Relaxed structures: I4/mmm Mn3Ga(001) on Im-3m W(110)

3 cells of Mn3Ga(001) on 6 of W(110), with [110] along [1-1-1]; the film is strained by +1.7% and −4.1% in the plane and +1.3% along its normal. The learned potential PET-MAD placed the film on the substrate, for up to three pairs of terminations. DFT then relaxed up to 6 Å on each side of the interface, with the rest of the substrate held and the rest of the film rigid, and the same atoms of each slab alone.

The interface (12 Ga, 36 Mn and 36 W atoms), relaxed in r2SCAN+rVV10:
84
Lattice="5.4713 0 0 -2.7356 7.7376 0 0 0 40.32" pbc="T T F"
W 0.913 1.292 7.072
W 3.648 1.292 7.072
W 0.001 3.872 7.072
W 2.737 3.872 7.072
W -0.911 6.451 7.072
W 1.825 6.451 7.072
W 0.001 0.001 9.223
W 2.737 0.001 9.223
W -0.911 2.58 9.223
W 1.825 2.58 9.223
W -1.823 5.16 9.223
W 0.913 5.16 9.223
W 0.912 1.29 11.451
W 3.648 1.29 11.451
W 0 3.869 11.451
W 2.736 3.869 11.451
W -0.912 6.448 11.451
W 1.824 6.448 11.451
W 0 0 13.683
W 2.736 0 13.686
W -0.91 2.576 13.686
W 1.826 2.578 13.685
W -1.825 5.161 13.686
W 0.91 5.16 13.685
W 0.927 1.284 15.921
W 3.664 1.286 15.921
W 0.001 3.871 15.91
W 2.736 3.867 15.91
W -0.927 6.451 15.921
W 1.81 6.453 15.921
W -0.812 2.575 18.149
W 1.915 2.578 18.124
W 0.823 5.159 18.125
W 0.002 0 18.157
W 2.737 0 18.175
W 3.549 5.162 18.15
Mn 1.144 1.277 20.262
Mn 3.874 1.298 20.266
Mn -1.132 6.44 20.266
Mn 1.599 6.461 20.262
Mn -1.361 3.869 20.355
Mn 1.375 3.869 20.368
Mn 0.004 0 22.198
Ga 2.74 0 22.211
Ga -0.055 2.572 22.2
Mn 2.668 2.575 22.188
Mn 0.079 5.163 22.188
Ga 2.801 5.166 22.2
Mn 1.359 1.292 24.041
Mn 4.091 1.285 24.036
Mn -1.363 3.869 24.029
Mn 1.373 3.869 24.038
Mn 1.386 6.446 24.041
Mn -1.346 6.453 24.036
Ga 0.005 0.001 25.867
Mn 2.74 0.001 25.867
Mn 0.005 2.58 25.867
Ga 2.74 2.58 25.867
Ga 0.005 5.159 25.867
Mn 2.74 5.159 25.867
Mn 1.373 1.29 27.71
Mn 4.108 1.29 27.71
Mn -1.363 3.87 27.71
Mn 1.373 3.87 27.71
Mn -1.363 6.449 27.71
Mn 1.373 6.449 27.71
Mn 0.005 0.001 29.553
Ga 2.74 0.001 29.553
Ga 0.005 2.58 29.553
Mn 2.74 2.58 29.553
Mn 0.005 5.159 29.553
Ga 2.74 5.159 29.553
Mn 1.373 1.29 31.396
Mn 4.108 1.29 31.396
Mn -1.363 3.87 31.396
Mn 1.373 3.87 31.396
Mn -1.363 6.449 31.396
Mn 1.373 6.449 31.396
Ga 0.005 0.001 33.239
Mn 2.74 0.001 33.239
Mn 0.005 2.58 33.239
Ga 2.74 2.58 33.239
Ga 0.005 5.159 33.239
Mn 2.74 5.159 33.239

The strained slab of I4/mmm Mn3Ga(001) alone (12 Ga and 36 Mn atoms), relaxed in r2SCAN+rVV10:
48
Lattice="5.4713 0 0 -2.7356 7.7376 0 0 0 25.92" pbc="T T F"
Mn 1.372 1.291 6.463
Mn 4.108 1.291 6.466
Mn -1.363 3.87 6.463
Mn 1.372 3.87 6.466
Mn -1.364 6.449 6.466
Mn 1.372 6.449 6.463
Mn 0.004 0.001 8.337
Mn 2.74 2.58 8.337
Mn 0.004 5.16 8.337
Ga 2.74 0.001 8.419
Ga 0.004 2.58 8.419
Ga 2.74 5.16 8.419
Mn 1.372 1.291 10.205
Mn 4.107 1.291 10.208
Mn -1.364 3.87 10.205
Mn 1.372 3.87 10.208
Mn -1.364 6.449 10.208
Mn 1.372 6.449 10.205
Ga 0.004 0.001 12.039
Mn 2.74 0.001 12.039
Mn 0.004 2.58 12.039
Ga 2.74 2.58 12.039
Ga 0.004 5.16 12.039
Mn 2.74 5.16 12.039
Mn 1.372 1.291 13.882
Mn 4.108 1.291 13.882
Mn -1.364 3.87 13.882
Mn 1.372 3.87 13.882
Mn -1.364 6.449 13.882
Mn 1.372 6.449 13.882
Mn 0.004 0.001 15.725
Ga 2.74 0.001 15.725
Ga 0.004 2.58 15.725
Mn 2.74 2.58 15.725
Mn 0.004 5.16 15.725
Ga 2.74 5.16 15.725
Mn 1.372 1.291 17.568
Mn 4.108 1.291 17.568
Mn -1.364 3.87 17.568
Mn 1.372 3.87 17.568
Mn -1.364 6.449 17.568
Mn 1.372 6.449 17.568
Ga 0.004 0.001 19.411
Mn 2.74 0.001 19.411
Mn 0.004 2.58 19.411
Ga 2.74 2.58 19.411
Ga 0.004 5.16 19.411
Mn 2.74 5.16 19.411

The interface (12 Ga, 36 Mn and 36 W atoms), relaxed in r2SCAN+rVV10:
84
Lattice="5.4713 0 0 -2.7356 7.7376 0 0 0 40.32" pbc="T T F"
W 0.913 1.292 7.069
W 3.648 1.292 7.069
W 0.001 3.872 7.069
W 2.737 3.872 7.069
W -0.911 6.451 7.069
W 1.825 6.451 7.069
W 0.001 0.001 9.22
W 2.737 0.001 9.22
W -0.911 2.58 9.22
W 1.825 2.58 9.22
W -1.823 5.16 9.22
W 0.913 5.16 9.22
W 0.912 1.29 11.447
W 3.648 1.29 11.447
W 0 3.869 11.447
W 2.736 3.869 11.447
W -0.912 6.448 11.447
W 1.824 6.448 11.447
W 2.733 0.002 13.681
W 5.469 0.003 13.68
W 1.823 2.579 13.68
W 4.559 2.579 13.679
W 0.913 5.156 13.681
W 3.648 5.154 13.68
W 0.894 1.298 15.918
W 3.631 1.296 15.919
W 0.015 3.861 15.918
W 2.752 3.858 15.918
W -0.919 6.445 15.901
W 1.828 6.45 15.901
W -1.74 5.166 18.129
W 0.98 5.158 18.09
W -0.073 7.735 18.094
W 2.647 7.728 18.132
W 1.823 2.578 18.186
W 4.559 2.579 18.166
Mn 0.64 1.278 20.309
Ga 3.342 1.303 20.292
Ga 0.313 3.853 20.292
Mn 3.014 3.879 20.31
Ga -2.267 6.448 20.41
Mn 0.47 6.446 20.375
Mn 1.867 0.011 22.215
Mn 4.6 0.006 22.204
Mn -0.907 2.578 22.173
Mn 1.828 2.578 22.206
Mn 1.795 5.146 22.215
Mn -0.938 5.151 22.204
Ga 0.472 1.288 24.041
Mn 3.219 1.29 24.042
Mn 0.44 3.866 24.042
Ga 3.187 3.868 24.041
Mn -2.273 6.447 24.041
Ga 0.463 6.447 24.036
Mn -0.906 2.578 25.871
Mn 1.83 2.578 25.871
Mn -0.906 5.157 25.871
Mn 1.83 5.157 25.871
Mn -0.906 7.737 25.871
Mn 1.83 7.737 25.871
Mn 0.462 1.288 27.714
Ga 3.198 1.288 27.714
Ga 0.462 3.868 27.714
Mn 3.198 3.868 27.714
Ga -2.273 6.447 27.714
Mn 0.462 6.447 27.714
Mn -0.906 2.578 29.557
Mn 1.83 2.578 29.557
Mn -0.906 5.157 29.557
Mn 1.83 5.157 29.557
Mn -0.906 7.737 29.557
Mn 1.83 7.737 29.557
Ga 0.462 1.288 31.4
Mn 3.198 1.288 31.4
Mn 0.462 3.868 31.4
Ga 3.198 3.868 31.4
Mn -2.273 6.447 31.4
Ga 0.462 6.447 31.4
Mn -0.906 2.578 33.244
Mn 1.83 2.578 33.244
Mn -0.906 5.157 33.244
Mn 1.83 5.157 33.244
Mn -0.906 7.737 33.244
Mn 1.83 7.737 33.244

The strained slab of I4/mmm Mn3Ga(001) alone (12 Ga and 36 Mn atoms), relaxed in r2SCAN+rVV10:
48
Lattice="5.4713 0 0 -2.7356 7.7376 0 0 0 25.92" pbc="T T F"
Mn 0.463 1.288 6.475
Mn 3.199 3.867 6.475
Mn 0.463 6.446 6.475
Ga 3.199 1.288 6.567
Ga 0.463 3.867 6.567
Ga -2.273 6.446 6.567
Mn -0.905 2.577 8.355
Mn 1.831 2.577 8.354
Mn -0.905 5.157 8.354
Mn 1.831 5.157 8.355
Mn -0.905 7.736 8.355
Mn 1.831 7.736 8.354
Ga 0.463 1.288 10.187
Mn 3.199 1.288 10.204
Mn 0.463 3.867 10.204
Ga 3.198 3.867 10.187
Mn -2.273 6.446 10.204
Ga 0.463 6.446 10.187
Mn -0.905 2.577 12.039
Mn 1.831 2.577 12.039
Mn -0.905 5.157 12.039
Mn 1.831 5.157 12.039
Mn -0.905 7.736 12.039
Mn 1.831 7.736 12.039
Mn 0.463 1.288 13.882
Ga 3.199 1.288 13.882
Ga 0.463 3.867 13.882
Mn 3.198 3.867 13.882
Ga -2.273 6.446 13.882
Mn 0.463 6.446 13.882
Mn -0.905 2.577 15.725
Mn 1.831 2.577 15.725
Mn -0.905 5.157 15.725
Mn 1.831 5.157 15.725
Mn -0.905 7.736 15.725
Mn 1.831 7.736 15.725
Ga 0.463 1.288 17.568
Mn 3.199 1.288 17.568
Mn 0.463 3.867 17.568
Ga 3.198 3.867 17.568
Mn -2.273 6.446 17.568
Ga 0.463 6.446 17.568
Mn -0.905 2.577 19.411
Mn 1.831 2.577 19.411
Mn -0.905 5.157 19.411
Mn 1.831 5.157 19.411
Mn -0.905 7.736 19.411
Mn 1.831 7.736 19.411
